Relaxed point defects in Pb3O4 (P42/mbc)

Each is one defect in a periodic cell, named by the atoms that it adds and removes. Nearby atoms may have rearranged, and its site needn't be the most stable one. Unless it was free, the lattice is the bulk crystal's, which may come from another functional.

One interstitial P atom (O32PPb24, charge +3), loosely relaxed in r2SCAN:
57
Lattice="0 8.9015 -6.6309 8.9015 0 -6.6309 -8.9015 0 -6.6309" pbc="T T T"
O -3.21 7.885 -16.68
Pb 1.303 7.402 -16.535
O -1.291 6.026 -15.09
Pb 0.075 4.345 -14.997
O 2.95 7.229 -14.998
Pb -4.548 8.287 -14.9
Pb 4.505 8.757 -14.833
O -0.739 3.021 -13.387
Pb 1.152 1.452 -13.311
O 0.728 5.572 -13.257
Pb -0.879 7.265 -13.264
Pb 3.007 5.903 -13.174
O 5.322 7.589 -13.193
O -1.715 5.747 -11.855
O 7.235 5.67 -11.837
O -6.223 7.243 -11.804
O 2.667 7.605 -11.815
Pb -0.165 4.242 -11.655
Pb 4.446 8.821 -11.54
O -2.968 1.526 -11.441
O 1.207 2.602 -11.411
Pb -4.784 8.574 -11.34
Pb 3.01 3.166 -10.186
O 1.089 5.245 -10.221
O -7.661 5.158 -10.062
Pb -5.848 2.909 -9.968
O 7.76 3.537 -9.957
Pb -2.99 5.601 -10.045
Pb 1.415 7.602 -9.976
O -3.306 7.945 -9.982
O -1.306 3.641 -9.859
Pb 5.975 5.57 -9.923
O 3.291 0.837 -9.774
Pb -1.683 1.372 -9.645
O 2.917 6.635 -8.644
Pb 0.158 4.56 -8.405
O 6.132 1.275 -8.278
O -1.461 6.054 -8.317
O -7.192 2.989 -8.176
O 1.95 3.356 -8.131
O -3.272 2.003 -7.76
Pb 1.484 1.491 -6.872
O -0.821 3.382 -6.863
Pb -2.838 4.492 -6.884
Pb 3.032 5.427 -6.782
Pb 5.743 2.808 -6.679
O 3.758 1.189 -6.608
O 0.84 5.651 -6.596
Pb -1.227 7.482 -6.552
P -3.532 1.62 -6.307
O -5.088 1.405 -6.095
O -2.925 0.239 -5.906
O -3.056 2.643 -5.266
O 1.433 2.638 -4.952
Pb 0.054 4.269 -5.049
Pb -1.588 1.294 -3.545
O 3.237 0.588 -3.173

One interstitial P atom (O32PPb24, charge +5), loosely relaxed in r2SCAN:
57
Lattice="0 8.9015 -6.6309 8.9015 0 -6.6309 -8.9015 0 -6.6309" pbc="T T T"
Pb 1.427 7.971 -16.587
O 2.993 6.936 -15.063
O -1.559 6.003 -14.958
Pb 0.017 4.594 -14.906
Pb 4.5 8.552 -14.918
Pb -4.497 8.745 -14.929
O -0.796 3.184 -13.381
Pb -5.609 5.821 -13.308
O -3.726 7.488 -13.274
Pb 2.994 5.25 -13.14
O 0.795 5.703 -13.122
Pb -1.373 7.305 -13.12
O 5.204 7.554 -13.034
O 7.247 5.599 -11.869
P 4.323 8.076 -11.853
O 1.703 2.95 -11.825
O -1.701 5.569 -11.722
Pb 0.027 4.274 -11.609
Pb -4.401 8.735 -11.57
O 3.272 7.027 -11.478
O -5.945 7.174 -11.44
O -3.541 2.637 -11.307
O 5.188 8.414 -10.625
Pb -1.84 1.369 -10.352
O -7.966 5.544 -10.097
Pb 3.098 3.026 -10.036
O 1.399 5.09 -10.037
Pb 6.006 5.398 -10.045
Pb 1.435 7.395 -10.001
O 7.708 3.585 -9.887
Pb -5.816 5.125 -9.907
O -3.129 7.932 -9.915
O 3.253 0.604 -9.839
O -1.074 3.533 -9.832
Pb -2.644 5.534 -9.732
O -0.917 6.177 -8.488
O -2.842 1.138 -8.387
O 1.699 2.791 -8.304
Pb 0.266 4.37 -8.304
O 2.937 7.22 -8.347
O -6.927 3.708 -8.237
O 5.771 1.304 -8.081
Pb -7.349 1.67 -7.101
Pb 5.849 3.273 -6.879
Pb 0.922 1.338 -6.843
Pb -3.101 2.69 -6.688
O -0.649 3.008 -6.698
O -5.146 1.093 -6.576
O 0.899 5.527 -6.531
Pb -0.869 7.23 -6.519
O 3.603 0.447 -5.803
O 1.624 2.723 -5.141
Pb -0.014 4.249 -4.987
O -2.856 1.335 -4.923
Pb 3.415 2.066 -4.29
Pb -1.557 1.09 -3.121
O 2.813 0.866 -2.761

One interstitial P atom (O32PPb24, atomic moments summing to 0.7 μB), loosely relaxed in r2SCAN:
57
Lattice="0 8.9015 -6.6309 8.9015 0 -6.6309 -8.9015 0 -6.6309" pbc="T T T"
Pb 1.388 7.605 -16.525
O -3.186 8.139 -16.518
O 1.397 5.396 -16.206
Pb 4.62 8.876 -14.864
Pb -0.018 4.533 -14.844
O -1.571 6.029 -14.833
O 2.857 7.585 -14.731
O -0.848 3.234 -13.258
Pb 3.146 5.925 -13.313
Pb -5.755 6.036 -13.276
O -3.659 7.727 -13.284
Pb 1.372 1.41 -13.23
O 0.842 5.634 -13.174
O 5.342 7.647 -13.21
Pb -1.394 7.413 -13.116
O -2.856 1.474 -11.628
O 1.597 2.926 -11.611
Pb -0.007 4.394 -11.591
O 3.032 7.267 -11.551
O -6.119 7.458 -11.593
Pb 4.516 8.833 -11.584
O -1.642 5.839 -11.532
O 7.68 6.304 -11.435
Pb -6.291 2.857 -10.216
Pb 3.095 3.307 -9.957
O 1.232 5.326 -10.04
Pb 6.048 5.775 -10
Pb 1.482 7.656 -10.018
Pb -1.456 1.215 -9.939
O -1.065 3.534 -9.895
Pb -3.094 5.614 -9.857
O 7.654 3.719 -9.81
O -3.2 7.868 -9.762
O 3.041 1.048 -9.394
O -7.665 2.687 -8.513
O -3.013 1.679 -8.408
Pb -4.438 0.03 -8.278
O 5.873 1.696 -8.263
Pb 0.098 4.545 -8.342
O 2.898 7.49 -8.286
O 1.761 3.246 -8.15
O -1.72 5.659 -8.074
Pb 1.671 1.032 -7.551
O -5.271 1.527 -6.904
O 0.812 5.973 -6.931
Pb -3.506 3.049 -6.803
Pb -1.174 7.424 -6.751
O -0.891 3.057 -6.743
O 3.652 1.189 -6.511
Pb 5.686 3.058 -6.514
P -0.727 1.746 -5.939
O -2.062 1.531 -5.201
O 0.48 1.742 -4.997
Pb 0.265 4.691 -4.912
Pb -4.467 0.091 -4.842
O 3.22 0.745 -3.362
Pb -1.117 1.511 -2.783

One interstitial P atom (O32PPb24, charge +2, atomic moments summing to 0.9 μB), loosely relaxed in r2SCAN:
57
Lattice="0 8.9015 -6.6309 8.9015 0 -6.6309 -8.9015 0 -6.6309" pbc="T T T"
Pb 1.398 7.497 -16.558
O -3.432 8.12 -16.479
Pb -0.073 4.354 -14.913
O -1.363 6.08 -14.935
O 2.884 7.281 -14.916
Pb -4.88 8.834 -14.933
Pb 4.403 8.847 -14.932
Pb 0.836 1.463 -13.273
O -0.872 3 -13.292
O -3.024 8.446 -13.323
O 0.736 5.391 -13.155
Pb 3.018 5.925 -13.154
Pb 7.441 7.403 -13.159
O 5.147 7.623 -13.214
Pb -0.818 7.231 -13.062
O -1.831 5.678 -11.717
O 6.984 5.699 -11.706
O 2.698 7.523 -11.666
O -3.022 1.547 -11.543
Pb -0.26 4.24 -11.524
O -5.913 7.095 -11.457
O 1.22 2.666 -11.448
O 0.981 5.317 -10.058
Pb -3.309 5.912 -10.077
O -3.41 8.223 -10.144
Pb 2.875 3.184 -9.995
Pb 1.317 7.605 -9.952
Pb -1.502 1.194 -9.911
Pb -5.997 3.18 -9.941
O 7.615 3.528 -9.903
O -7.776 5.198 -9.921
O -1.252 3.482 -9.761
O 3.023 0.904 -9.671
Pb 5.806 5.813 -9.689
O 2.868 6.975 -8.402
O 6.039 1.358 -8.292
Pb -0.016 4.567 -8.295
O -7.416 2.867 -8.219
O 1.723 3.319 -8.106
O -1.831 5.858 -8.148
O -3.186 1.729 -7.997
O -0.992 0.814 -7.329
P -2.421 0.979 -6.853
O 3.753 1.259 -6.65
Pb 1.408 1.519 -6.73
Pb 5.601 2.871 -6.689
O -0.92 3.463 -6.683
Pb -2.998 4.178 -6.734
Pb 2.932 5.63 -6.558
O 0.684 5.765 -6.524
O -2.652 1.739 -5.523
Pb 4.366 0.02 -4.956
Pb -4.949 0.16 -4.996
O 1.424 2.925 -4.951
Pb -0.101 4.409 -4.916
O 3.027 0.856 -3.402
Pb -1.531 1.191 -3.415

One interstitial P atom (O32PPb24, charge +4, atomic moments summing to 0.9 μB), loosely relaxed in r2SCAN:
57
Lattice="0 8.9015 -6.6309 8.9015 0 -6.6309 -8.9015 0 -6.6309" pbc="T T T"
Pb 1.545 7.471 -16.338
O -3.28 7.961 -16.335
Pb -0.162 4.297 -14.979
O -1.99 5.454 -14.705
O 3.188 7.087 -14.47
Pb 2.825 4.553 -13.473
O 0.781 5.545 -13.481
Pb -1.493 7.35 -13.498
Pb -2.995 3.433 -13.253
Pb -5.756 6.049 -13.258
O -3.771 7.659 -13.213
Pb 1.267 1.453 -13.086
O -0.801 3.236 -13.141
P 3.447 7.527 -13.03
O 5.016 7.529 -12.78
O 2.808 6.676 -11.939
O 1.741 3.303 -11.791
O -2.587 1.579 -11.748
Pb -0.019 4.652 -11.618
O -1.45 6.227 -11.553
O -5.96 7.364 -11.422
O 7.694 6.237 -11.335
O 7.76 3.58 -10.126
Pb 5.887 5.655 -10.128
Pb 1.512 7.663 -10.059
O 3.236 0.999 -9.966
Pb -5.934 3.203 -10.029
O -1.227 3.75 -10.01
O 1.181 5.378 -9.903
Pb -3.019 5.895 -9.915
Pb -1.268 1.504 -9.821
Pb 2.935 3.36 -9.837
O -7.614 5.192 -9.834
O -3.2 8.248 -9.823
O 6.036 2.138 -8.478
Pb 4.617 0.53 -8.35
O -3.014 1.628 -8.387
O 1.309 2.88 -8.394
Pb -0.056 4.553 -8.311
Pb -4.529 0.077 -8.169
O -7.356 2.891 -8.205
O -1.635 5.97 -8.167
O 2.711 7.614 -8.178
O 0.743 5.829 -6.661
Pb 0.819 1.561 -6.634
Pb -3.076 2.951 -6.558
O -0.78 3.308 -6.613
Pb -1.068 7.428 -6.592
O -5.292 1.294 -6.517
O 3.099 0.143 -6.198
O -2.709 1.287 -5.137
O 1.589 3.007 -5.118
Pb 0.11 4.562 -4.975
Pb -4.46 0.024 -4.904
Pb 4.874 0.261 -4.633
O 3.288 0.808 -3.368
Pb -1.377 1.237 -3.382

One interstitial P atom (O32PPb24, charge -2, atomic moments summing to 0.6 μB), loosely relaxed in r2SCAN:
57
Lattice="0 8.9015 -6.6309 8.9015 0 -6.6309 -8.9015 0 -6.6309" pbc="T T T"
Pb 1.32 7.609 -16.573
O -3.149 7.975 -16.567
O -1.281 6.141 -15.078
Pb -4.399 8.78 -14.966
Pb 0.181 4.548 -14.93
O 2.814 7.6 -14.909
O -0.759 3.251 -13.385
Pb 3.265 5.993 -13.449
O 5.212 7.644 -13.435
Pb -1.13 7.541 -13.316
Pb 1.252 1.469 -13.231
O 0.928 5.663 -13.221
O -3.479 7.876 -13.237
Pb -3.127 2.976 -13.083
O -2.688 1.231 -11.766
O 7.038 5.838 -11.786
Pb -0.048 4.459 -11.654
O -1.479 6.106 -11.694
O -6.195 7.473 -11.703
O 3.06 7.211 -11.607
Pb 4.581 8.731 -11.625
Pb -4.621 8.837 -11.602
O 1.347 2.8 -11.462
O -1.623 3.632 -10.45
Pb -5.933 2.939 -10.138
Pb -3.014 5.754 -10.086
O 3.252 0.973 -9.951
Pb -1.421 1.443 -9.968
Pb 3.034 3.344 -10.007
O 1.192 5.221 -10.037
Pb 1.505 7.504 -9.99
O -3.329 8.134 -10.041
O -7.519 5.35 -9.899
Pb 5.99 5.642 -9.889
O 7.78 3.583 -9.719
O -3.135 1.635 -8.502
O -1.599 6.115 -8.485
O 3.059 7.219 -8.393
Pb 4.484 0.11 -8.35
O 5.922 1.689 -8.292
O -7.212 2.938 -8.258
Pb -0.072 4.4 -8.287
O 2.272 3.356 -7.947
O 0.778 6.037 -6.953
Pb 1.564 1.514 -6.876
Pb -3.687 3.006 -6.913
O -5.271 1.234 -6.672
Pb 2.918 5.769 -6.7
Pb -1.273 7.367 -6.677
O 3.772 1.188 -6.513
O -1.243 2.379 -6.284
P -1.65 1.33 -5.224
O -3.18 1.692 -4.983
Pb 0.02 4.388 -5.035
O 1.382 2.277 -4.811
O 3.332 0.664 -3.348
Pb -0.952 1.431 -2.559

One interstitial Zn atom (O32Pb24Zn, charge +2), loosely relaxed in r2SCAN:
57
Lattice="0 8.9015 -6.6309 8.9015 0 -6.6309 -8.9015 0 -6.6309" pbc="T T T"
Pb 1.525 7.58 -16.745
O -3.236 8.072 -16.591
O -1.414 6.052 -14.972
Pb -0.005 4.415 -14.936
O 2.801 7.449 -14.918
Pb 4.427 8.873 -14.93
Pb 1.144 1.433 -13.279
O -0.874 3.252 -13.278
O 0.789 5.624 -13.253
Pb 3.038 5.997 -13.25
O 5.189 7.619 -13.257
O -3.086 8.371 -13.266
Pb -0.9 7.361 -13.245
O 7.035 5.585 -11.802
O -2.935 1.472 -11.64
O 1.485 2.885 -11.611
Pb -0.031 4.394 -11.595
O -1.48 5.995 -11.592
O -5.684 7.186 -11.58
O 2.775 7.487 -11.625
Pb 4.422 8.884 -11.591
Pb -3.114 5.757 -10.115
O 3.216 0.809 -9.954
Pb -1.504 1.241 -9.981
Pb 2.984 3.142 -9.984
O -1.234 3.558 -9.979
O -7.742 5.247 -10.023
Pb -5.925 3.139 -9.948
O 7.669 3.569 -9.899
O 1.136 5.265 -9.902
O -3.229 8.072 -9.943
Pb 5.815 5.756 -9.767
Pb 1.512 7.598 -9.787
O -3.014 1.726 -8.356
Pb -4.457 0.065 -8.289
O -7.367 2.932 -8.263
O 1.53 2.892 -8.269
Pb -0.04 4.322 -8.328
O 3.203 7.185 -8.321
O 5.974 1.455 -8.247
O -1.861 5.596 -8.089
Pb 1.401 1.349 -6.656
O -5.494 0.991 -6.625
O 3.648 1.214 -6.632
Zn -2.194 1.349 -6.634
Pb 5.708 2.96 -6.639
O -1.014 3.086 -6.643
Pb -3.094 4.102 -6.644
O 0.711 5.544 -6.627
Pb 3.053 5.713 -6.636
Pb -1.42 7.303 -6.624
Pb -4.451 0.069 -4.971
O 1.466 2.817 -4.97
O -3.005 1.734 -4.907
Pb -0.049 4.305 -4.945
O 3.207 0.806 -3.295
Pb -1.495 1.248 -3.277

One interstitial Zn atom (O32Pb24Zn), loosely relaxed in r2SCAN:
57
Lattice="0 8.9015 -6.6309 8.9015 0 -6.6309 -8.9015 0 -6.6309" pbc="T T T"
O -3.185 8.002 -16.524
Pb 1.452 7.531 -16.411
O 3.148 7.1 -14.979
Pb -0.052 4.37 -14.934
Pb -4.375 8.843 -14.89
Pb 4.473 8.837 -14.855
O -1.651 5.834 -14.841
O -0.856 3.189 -13.254
O 0.839 5.578 -13.305
Pb -1.409 7.307 -13.231
O -3.665 7.721 -13.172
O 5.35 7.717 -13.19
Pb 3.142 5.857 -13.148
Pb -5.794 5.976 -13.115
O 2.863 7.484 -11.669
O -2.885 1.53 -11.571
O 1.52 2.82 -11.575
Pb 0.02 4.393 -11.624
O -1.587 5.872 -11.615
O 7.311 5.864 -11.624
O -6.231 7.512 -11.597
Pb 4.523 8.867 -11.533
Pb -1.301 1.271 -10.078
Pb -6.001 3.123 -9.999
O 7.608 3.603 -9.961
O -7.738 5.162 -9.961
O 1.2 5.363 -10.046
Pb 5.864 5.63 -9.952
Pb 3.066 2.991 -9.918
O -1.068 3.544 -9.918
Pb -3.035 5.844 -9.865
Pb 1.484 7.691 -9.926
O -3.141 8.094 -9.819
O 2.714 0.862 -9.129
O 5.773 1.669 -8.402
O -7.521 2.782 -8.412
Pb 0.078 4.569 -8.333
O -1.454 6.064 -8.307
O 2.935 7.36 -8.256
O -2.579 1.39 -8.154
O 1.813 3.321 -8.098
O -5.181 1.466 -6.961
Pb 1.587 1.469 -6.937
O -0.889 3.302 -6.789
Zn -1.158 1.298 -6.726
Pb -7.501 1.381 -6.681
Pb -3.393 3.053 -6.713
Pb 5.698 3.028 -6.596
O 0.763 5.696 -6.566
O 3.701 1.223 -6.498
Pb -1.189 7.41 -6.541
O -2.407 1.531 -5.272
O 1.42 2.77 -5.011
Pb -0.043 4.352 -5
Pb -4.564 0.198 -4.874
O 3.339 0.791 -3.274
Pb -1.454 1.259 -3.204

One interstitial Zn atom (O32Pb24Zn, charge +1, atomic moments summing to 0.8 μB), loosely relaxed in r2SCAN:
57
Lattice="0 8.9015 -6.6309 8.9015 0 -6.6309 -8.9015 0 -6.6309" pbc="T T T"
Pb 1.51 7.566 -16.739
O -3.242 8.058 -16.593
O -1.415 6.067 -14.971
Pb -0.003 4.416 -14.934
O 2.791 7.436 -14.916
Pb 4.424 8.874 -14.929
Pb 1.145 1.422 -13.281
O -0.874 3.248 -13.279
O 0.793 5.625 -13.253
Pb 3.04 5.985 -13.251
O 5.183 7.622 -13.258
O -3.077 8.369 -13.266
Pb -0.896 7.371 -13.245
O 6.998 5.605 -11.8
O -2.924 1.476 -11.638
O 1.485 2.865 -11.61
Pb -0.029 4.394 -11.598
O -1.483 6.009 -11.594
O -5.712 7.179 -11.576
O 2.769 7.47 -11.626
Pb 4.42 8.882 -11.59
Pb -3.119 5.756 -10.117
Pb -1.494 1.255 -9.979
Pb 2.995 3.136 -9.995
O -1.245 3.56 -9.998
O -7.725 5.25 -9.997
O 3.215 0.818 -9.945
Pb -5.914 3.134 -9.943
O 7.656 3.571 -9.878
O 1.154 5.269 -9.932
O -3.234 8.058 -9.935
Pb 5.809 5.753 -9.762
Pb 1.5 7.586 -9.796
O -3.005 1.732 -8.357
Pb -4.463 0.062 -8.29
O -7.364 2.916 -8.264
O 1.573 2.892 -8.268
Pb -0.027 4.328 -8.331
O 3.171 7.182 -8.321
O 5.98 1.465 -8.248
O -1.889 5.619 -8.092
Pb 1.408 1.355 -6.659
Pb -3.086 4.105 -6.651
O -5.504 0.989 -6.624
O 3.65 1.213 -6.629
Zn -2.192 1.346 -6.632
Pb 5.713 2.961 -6.636
O -1.015 3.068 -6.645
O 0.721 5.577 -6.628
Pb 3.044 5.707 -6.636
Pb -1.434 7.303 -6.621
Pb -4.455 0.064 -4.968
O 1.503 2.813 -4.972
O -2.995 1.736 -4.903
Pb -0.043 4.308 -4.943
O 3.208 0.815 -3.304
Pb -1.488 1.262 -3.276

One interstitial Mg atom (MgO32Pb24, charge +2), loosely relaxed in r2SCAN:
57
Lattice="0 8.9015 -6.6309 8.9015 0 -6.6309 -8.9015 0 -6.6309" pbc="T T T"
Pb 1.526 7.587 -16.755
O -3.236 8.066 -16.599
O -1.426 6.04 -14.964
Pb -0.01 4.407 -14.939
O 2.78 7.463 -14.91
Pb 4.421 8.872 -14.931
Pb 1.151 1.427 -13.282
O -0.877 3.242 -13.28
O 0.777 5.614 -13.251
Pb 3.022 5.996 -13.257
O 5.189 7.618 -13.26
O -3.075 8.385 -13.267
Pb -0.908 7.336 -13.239
O 7.039 5.598 -11.803
O -2.942 1.466 -11.649
O 1.483 2.88 -11.612
Pb -0.037 4.384 -11.592
O -1.501 5.973 -11.602
O -5.669 7.186 -11.573
O 2.766 7.485 -11.631
Pb 4.415 8.877 -11.591
Pb -3.121 5.756 -10.109
O 3.213 0.802 -9.958
Pb -1.513 1.238 -9.994
Pb 2.98 3.13 -9.982
O -1.241 3.557 -9.975
O -7.747 5.248 -10.021
Pb -5.925 3.13 -9.948
O 7.663 3.574 -9.906
O 1.128 5.262 -9.903
O -3.228 8.066 -9.931
Pb 5.809 5.757 -9.767
Pb 1.522 7.597 -9.783
O -3 1.71 -8.365
Pb -4.445 0.073 -8.286
O -7.369 2.929 -8.265
O 1.523 2.885 -8.268
Pb -0.043 4.317 -8.325
O 3.216 7.188 -8.323
O 5.957 1.464 -8.246
O -1.858 5.605 -8.086
Pb 1.412 1.344 -6.655
O -5.493 0.989 -6.624
O 3.641 1.211 -6.63
Mg -2.169 1.349 -6.635
Pb 5.704 2.964 -6.635
O -1.035 3.093 -6.64
Pb -3.09 4.15 -6.634
O 0.712 5.541 -6.629
Pb 3.059 5.721 -6.635
Pb -1.42 7.32 -6.627
Pb -4.435 0.073 -4.973
O 1.467 2.818 -4.975
O -2.991 1.717 -4.901
Pb -0.047 4.306 -4.947
O 3.206 0.8 -3.295
Pb -1.505 1.253 -3.263

One interstitial Mg atom (MgO32Pb24), loosely relaxed in r2SCAN:
57
Lattice="0 8.9015 -6.6309 8.9015 0 -6.6309 -8.9015 0 -6.6309" pbc="T T T"
O -3.268 8.173 -16.585
Pb 1.115 7.589 -16.275
O -1.189 6.205 -15.093
O 3.053 7.343 -15.058
Pb 0.114 4.541 -15.016
Pb 0.91 1.544 -13.723
O -3.286 7.664 -13.676
O -0.756 3.237 -13.395
O 0.971 5.557 -13.264
Pb 3.366 5.944 -13.328
Pb -1.069 7.521 -13.262
O 5.211 7.685 -13.239
Pb -6.19 6.316 -12.891
O -2.885 1.504 -11.657
Pb 0.05 4.38 -11.669
O -7.147 8.001 -11.738
O 1.478 2.62 -11.607
O 7.246 5.938 -11.613
O -1.447 5.975 -11.644
O 2.959 7.325 -11.599
Pb -3.941 8.405 -11.592
Mg 2.46 0.883 -11.52
Pb -5.825 3.149 -10.125
O -1.213 3.598 -10.06
O -7.694 5.376 -10.118
O 1.194 5.195 -9.988
Pb 1.447 7.569 -10.004
O 3.381 1.087 -9.861
Pb -1.592 1.267 -9.872
Pb 3.019 3.381 -9.862
O 7.72 3.619 -9.901
Pb -2.939 5.708 -9.944
Pb 5.943 5.888 -9.777
O -2.775 8.041 -9.493
O -3.193 1.743 -8.385
O -7.2 3.103 -8.369
Pb 4.496 0.044 -8.322
O 5.953 1.64 -8.29
Pb -0.066 4.343 -8.328
Pb -4.539 0.044 -8.248
O 1.594 3.006 -8.236
O -1.691 5.692 -8.156
O 2.809 7.428 -8.234
O -0.84 3.121 -6.674
O 0.636 5.632 -6.685
Pb -1.349 7.366 -6.693
O 3.659 1.264 -6.611
Pb 1.297 1.463 -6.647
Pb 5.691 3.015 -6.614
O -5.288 1.095 -6.483
Pb -3.203 2.795 -6.413
O -2.48 1.139 -5.075
Pb 4.432 0.009 -4.98
O 1.434 2.905 -4.971
Pb -0.136 4.4 -5.005
O 3.158 0.826 -3.343
Pb -1.351 1.185 -3.161

One interstitial Mg atom (MgO32Pb24, charge +1, atomic moments summing to 0.8 μB), loosely relaxed in r2SCAN:
57
Lattice="0 8.9015 -6.6309 8.9015 0 -6.6309 -8.9015 0 -6.6309" pbc="T T T"
Pb 1.501 7.571 -16.738
O -3.247 8.052 -16.599
Pb -0.008 4.401 -14.936
O -1.443 6.043 -14.944
O 2.777 7.441 -14.912
Pb 4.416 8.867 -14.932
Pb 1.169 1.406 -13.277
O -0.874 3.233 -13.277
O 0.769 5.627 -13.253
Pb 3.021 5.983 -13.252
O 5.182 7.625 -13.259
O -3.097 8.366 -13.268
Pb -0.913 7.352 -13.243
O 7 5.625 -11.8
O -2.934 1.473 -11.645
O 1.489 2.859 -11.613
Pb -0.033 4.38 -11.595
O -1.509 5.987 -11.616
O -5.722 7.207 -11.583
O 2.763 7.467 -11.625
Pb 4.413 8.876 -11.589
Pb -3.118 5.755 -10.116
O 3.216 0.814 -9.95
Pb -1.496 1.254 -9.996
Pb 3 3.127 -10.002
O -1.248 3.56 -9.996
O -7.728 5.255 -9.978
Pb -5.912 3.128 -9.933
O 7.653 3.57 -9.88
O 1.151 5.271 -9.948
O -3.239 8.049 -9.93
Pb 5.808 5.754 -9.762
Pb 1.49 7.587 -9.801
O -2.986 1.699 -8.368
Pb -4.453 0.068 -8.291
O -7.368 2.901 -8.265
O 1.581 2.885 -8.271
Pb -0.02 4.328 -8.328
O 3.158 7.212 -8.315
O 5.962 1.468 -8.246
O -1.885 5.639 -8.096
Pb 1.41 1.353 -6.659
Pb -3.067 4.152 -6.652
O -5.474 1.011 -6.622
O 3.639 1.209 -6.628
Mg -2.18 1.334 -6.632
O -1.037 3.047 -6.643
Pb 5.712 2.967 -6.635
O 0.733 5.578 -6.629
Pb 3.052 5.74 -6.637
Pb -1.436 7.313 -6.623
Pb -4.443 0.068 -4.966
O 1.52 2.817 -4.979
O -2.973 1.698 -4.89
Pb -0.034 4.311 -4.944
O 3.209 0.814 -3.301
Pb -1.489 1.262 -3.253

One interstitial Fe atom (FeO32Pb24, charge +2, atomic moments summing to 3.9 μB), loosely relaxed in r2SCAN:
57
Lattice="0 8.9015 -6.6309 8.9015 0 -6.6309 -8.9015 0 -6.6309" pbc="T T T"
Pb 1.549 7.561 -16.744
O -3.219 8.049 -16.6
O -1.436 6.023 -14.961
Pb -0.007 4.401 -14.937
O 2.822 7.431 -14.917
Pb 4.449 8.852 -14.927
Pb 1.178 1.42 -13.274
O -0.857 3.234 -13.274
O 0.788 5.618 -13.261
Pb -0.909 7.391 -13.256
O 5.225 7.603 -13.255
O -3.073 8.429 -13.268
Pb 3.025 5.983 -13.245
O 7.071 5.586 -11.807
O -2.912 1.457 -11.643
O 1.499 2.88 -11.615
Pb -0.021 4.391 -11.599
O -1.477 5.989 -11.596
O -5.655 7.161 -11.577
O 2.789 7.481 -11.628
Pb 4.443 8.869 -11.594
Pb -3.088 5.745 -10.122
O 3.241 0.789 -9.959
Pb -1.446 1.219 -10.013
Pb 3.004 3.117 -10.002
O -1.198 3.543 -9.971
O -7.728 5.241 -10.005
Pb -5.912 3.122 -9.93
O 7.698 3.544 -9.912
O 1.168 5.261 -9.924
O -3.211 8.045 -9.934
Pb 5.828 5.744 -9.773
Pb 1.54 7.583 -9.787
O -2.963 1.679 -8.399
Pb -4.434 0.04 -8.29
O -7.369 2.912 -8.268
O 1.565 2.891 -8.269
Pb 0.006 4.328 -8.337
O 3.233 7.162 -8.321
O 6.002 1.429 -8.24
O -1.808 5.609 -8.102
Pb 1.414 1.336 -6.659
Pb -3.081 4.215 -6.665
O -5.456 0.983 -6.623
O 3.677 1.199 -6.633
Fe -2.227 1.524 -6.631
Pb 5.722 2.938 -6.642
O -0.981 3.062 -6.646
O 0.748 5.535 -6.628
Pb 3.083 5.702 -6.635
Pb -1.391 7.308 -6.623
Pb -4.427 0.041 -4.969
O 1.505 2.825 -4.983
O -2.953 1.675 -4.86
Pb -0.016 4.306 -4.942
O 3.235 0.795 -3.288
Pb -1.438 1.215 -3.246

One interstitial Fe atom (FeO32Pb24, charge +4, atomic moments summing to 3.8 μB), loosely relaxed in r2SCAN:
57
Lattice="0 8.9015 -6.6309 8.9015 0 -6.6309 -8.9015 0 -6.6309" pbc="T T T"
Pb 1.547 7.499 -16.729
O -3.24 8.108 -16.507
O -1.371 6.075 -14.981
Pb -0.004 4.405 -14.944
O 2.88 7.365 -14.942
Pb 4.473 8.817 -14.913
Pb 1.114 1.455 -13.305
O -0.838 3.188 -13.307
O -2.959 8.731 -13.27
O 0.757 5.611 -13.228
Pb 2.968 5.972 -13.199
Pb -0.833 7.348 -13.217
O 5.27 7.576 -13.23
O 7.079 5.641 -11.788
O -1.599 5.895 -11.703
O -2.872 1.418 -11.641
O 1.394 2.808 -11.555
Pb -0.091 4.35 -11.597
O -5.637 7.11 -11.587
O 2.778 7.509 -11.617
Pb 4.449 8.866 -11.589
Pb -3.14 5.762 -10.143
Pb -1.442 1.219 -9.987
Pb 2.939 3.149 -9.995
Pb -5.969 3.161 -9.999
O -7.735 5.2 -10.039
O 1.095 5.268 -9.956
O -3.206 8.098 -10.03
O 3.257 0.819 -9.914
O -1.277 3.543 -9.948
O 7.635 3.553 -9.885
Pb 1.502 7.573 -9.798
Pb 5.849 5.756 -9.734
Pb -0.047 4.342 -8.358
Pb -4.531 0.031 -8.31
O -2.996 1.778 -8.313
O 3.192 7.14 -8.298
O 6.076 1.333 -8.207
O 1.522 2.936 -8.233
O -7.331 2.968 -8.248
O -1.78 5.713 -8.117
Pb 1.41 1.301 -6.697
Pb 5.734 2.897 -6.659
O -1.209 3 -6.653
Pb -3.104 4.503 -6.691
O -5.452 0.957 -6.607
O 3.674 1.174 -6.638
Fe -2.43 1.593 -6.636
O 0.676 5.468 -6.614
Pb 3.028 5.638 -6.644
Pb -1.324 7.397 -6.595
O 1.354 2.729 -4.961
Pb -4.513 0.032 -4.93
O -2.968 1.777 -4.947
Pb -0.087 4.271 -4.932
O 3.224 0.823 -3.297
Pb -1.425 1.22 -3.265
